Relaxed crystal structures

GaAl2P3 (Imm2), relaxed in HSE06:
{"group": "Imm2", "cell": {"a": 3.874, "b": 11.619, "c": 5.463}, "sites": [["Ga", "2a", 0, 0, 0], ["Al", "4d", 0, 0.3333, -0.0002], ["P", "2b", 0, 0.5, 0.7503], ["P", "4d", 0, 0.1667, 0.7494]]}

In3AlP4 (P-43m), relaxed in HSE06:
{"group": "P-43m", "cell": {"a": 5.79}, "sites": [["In", "3c", 0, 0.5, 0.5], ["Al", "1a", 0, 0, 0], ["P", "4e", 0.239, 0.239, 0.239]]}

In3AlP4 (I-42m), relaxed in HSE06:
{"group": "I-42m", "cell": {"a": 5.79, "c": 11.563}, "sites": [["Al", "2a", 0, 0, 0], ["In", "2b", 0, 0, 0.5], ["In", "4d", 0, 0.5, 0.25], ["P", "8i", 0.2368, 0.2368, 0.1195]]}

In2AlP3 (Imm2), relaxed in HSE06:
{"group": "Imm2", "cell": {"a": 4.067, "b": 12.207, "c": 5.748}, "sites": [["Al", "2a", 0, 0, 0], ["In", "4d", 0, 0.336, 1.0004], ["P", "2b", 0, 0.5, 0.7239], ["P", "4d", 0, 0.1588, 0.7645]]}
